Relaxed structures: Pm-3m ScF3(100) on F-43m GaAs(100)

2 cells of ScF3(100) on 2 of GaAs(100), with [01-1] along [001]; the film is strained by −0.9% and −0.9% in the plane and +0.3% along its normal. The learned potential PET-MAD placed the film on the substrate, for up to three pairs of terminations. DFT then relaxed up to 6 Å on each side of the interface, with the rest of the substrate held and the rest of the film rigid, and the same atoms of each slab alone.

The interface (16 As, 30 F, 16 Ga and 10 Sc atoms), relaxed in r2SCAN+rVV10:
72
Lattice="3.9949 3.9949 0 -3.9949 3.9949 0 0 0 56" pbc="T T F"
Ga -3.994 3.994 6.994
As -0.006 2.286 7.089
As -0.003 5.702 7.088
Ga 1.994 1.995 8.596
Ga 1.993 5.991 8.595
As -2 3.992 10.044
As 1.999 3.991 10.043
Ga 0 0 11.451
Ga 0 3.995 11.451
As 0 1.998 12.864
As 0 5.992 12.864
Ga -1.998 1.998 14.276
Ga 1.998 1.998 14.276
As -1.998 3.995 15.689
As 1.997 3.995 15.689
Ga 0 0 17.101
Ga 0 3.995 17.101
As 0 1.998 18.514
As 0 5.992 18.514
Ga -1.998 1.998 19.926
Ga 1.998 1.998 19.926
As -1.998 3.995 21.338
As 1.997 3.995 21.338
Ga 0 3.998 22.746
Ga 0.001 7.985 22.764
As 0 2.01 24.155
As 0.002 5.977 24.18
Ga -1.984 1.989 25.606
Ga 1.988 1.988 25.601
As -2.294 4.002 27.096
As 2.293 3.996 27.106
Ga -0.001 3.829 27.331
F -0.007 2.342 28.727
F -0.24 4.638 30.439
F -2.101 2.431 30.643
Sc -0.082 2.602 30.629
F 1.936 2.804 30.71
Sc -0.084 6.628 30.655
F 0.12 0.596 30.82
F -0.081 6.503 32.624
F -0.113 2.682 32.66
F -0.095 0.598 34.657
F -2.093 2.595 34.657
Sc -0.095 2.595 34.657
F 1.902 2.595 34.657
F -0.095 4.593 34.657
Sc -0.095 6.59 34.657
F -0.095 2.595 36.679
F -0.095 6.59 36.679
F -0.095 0.598 38.702
F -2.093 2.595 38.702
Sc -0.095 2.595 38.702
F 1.902 2.595 38.702
F -0.095 4.593 38.702
Sc -0.095 6.59 38.702
F -0.095 2.595 40.725
F -0.095 6.59 40.725
F -0.095 0.598 42.747
F -2.093 2.595 42.747
Sc -0.095 2.595 42.747
F 1.902 2.595 42.747
F -0.095 4.593 42.747
Sc -0.095 6.59 42.747
F -0.093 2.604 44.739
F -0.1 6.593 44.775
Sc -0.095 2.595 46.66
F -0.096 0.644 46.882
F -2.048 2.593 46.882
F 1.856 2.597 46.896
F -0.105 4.546 46.906
Sc -0.095 6.59 46.99
F -0.088 6.621 48.821

The strained slab of Pm-3m ScF3(100) alone (30 F and 10 Sc atoms), relaxed in r2SCAN+rVV10:
40
Lattice="3.9949 3.9949 0 -3.9949 3.9949 0 0 0 33.6" pbc="T T F"
F -0.154 2.584 6.723
F -0.301 0.549 8.646
F 1.969 2.364 8.583
Sc -0.077 2.593 8.556
F 0.17 4.636 8.623
F -2.117 2.834 8.692
Sc -0.076 6.586 8.819
F -0.061 2.587 10.714
F -0.117 6.565 10.742
F -0.079 0.582 12.743
F -2.076 2.58 12.743
Sc -0.079 2.58 12.743
F 1.918 2.58 12.743
F -0.079 4.577 12.743
Sc -0.079 6.575 12.743
F -0.079 2.58 14.766
F -0.079 6.575 14.766
F -0.079 0.582 16.789
F -2.076 2.58 16.789
Sc -0.079 2.58 16.789
F 1.918 2.58 16.789
F -0.079 4.577 16.789
Sc -0.079 6.575 16.789
F -0.079 2.58 18.811
F -0.079 6.575 18.811
F -0.079 0.582 20.834
F -2.076 2.58 20.834
Sc -0.079 2.58 20.834
F 1.918 2.58 20.834
F -0.079 4.577 20.834
Sc -0.079 6.575 20.834
F -0.077 2.588 22.826
F -0.084 6.577 22.862
Sc -0.079 2.579 24.747
F -0.08 0.628 24.969
F -2.031 2.577 24.968
F 1.873 2.582 24.982
F -0.089 4.53 24.993
Sc -0.079 6.574 25.077
F -0.072 6.605 26.908

The interface (16 As, 30 F, 16 Ga and 10 Sc atoms), relaxed in r2SCAN+rVV10:
72
Lattice="3.9949 3.9949 0 -3.9949 3.9949 0 0 0 57.6" pbc="T T F"
As 0.002 5.972 7.036
Ga -1.498 5.989 8.821
Ga 1.494 5.989 8.828
As -1.999 3.994 10.147
As 1.998 3.991 10.149
Ga 0 0.022 11.581
Ga -0.001 3.974 11.58
As 0 1.998 12.995
As 0 5.992 12.995
Ga -1.998 1.998 14.408
Ga 1.998 1.998 14.408
As -1.998 3.995 15.82
As 1.997 3.995 15.82
Ga 0 0 17.233
Ga 0 3.995 17.233
As 0 1.998 18.645
As 0 5.992 18.645
Ga -1.998 1.998 20.058
Ga 1.998 1.998 20.058
As -1.998 3.995 21.47
As 1.997 3.995 21.47
Ga 0 0 22.882
Ga 0 3.995 22.882
As 0.035 2.009 24.288
As -0.019 5.983 24.301
Ga -1.982 2.016 25.649
Ga -1.991 5.985 25.768
As 1.992 4.069 27.119
As -2.168 3.945 27.15
Ga -0.088 3.615 28.276
Ga -0.143 0.21 28.746
As 0.717 2.112 29.831
F -0.069 6.9 30.19
F -0.344 4.67 32.097
F -2.113 2.462 32.203
Sc -0.12 2.669 32.342
Sc -0.125 6.677 32.275
F 0.108 0.661 32.539
F 1.895 2.964 32.518
F -0.187 2.717 34.337
F -0.041 6.511 34.291
F -0.107 0.611 36.325
F -2.105 2.608 36.325
Sc -0.107 2.608 36.325
F 1.89 2.608 36.325
F -0.107 4.606 36.325
Sc -0.107 6.603 36.325
F -0.107 2.608 38.348
F -0.107 6.603 38.348
F -0.107 0.611 40.37
F -2.105 2.608 40.37
Sc -0.107 2.608 40.37
F 1.89 2.608 40.37
F -0.107 4.606 40.37
Sc -0.107 6.603 40.37
F -0.107 2.608 42.393
F -0.107 6.603 42.393
F -0.107 0.611 44.416
F -2.105 2.608 44.416
Sc -0.107 2.608 44.416
F 1.89 2.608 44.416
F -0.107 4.606 44.416
Sc -0.107 6.603 44.416
F -0.112 2.611 46.444
F -0.105 6.611 46.407
Sc -0.107 6.602 48.329
F -0.117 0.564 48.575
F -2.15 2.61 48.564
F 1.936 2.606 48.55
F -0.108 4.651 48.551
Sc -0.107 2.607 48.658
F -0.1 2.638 50.489
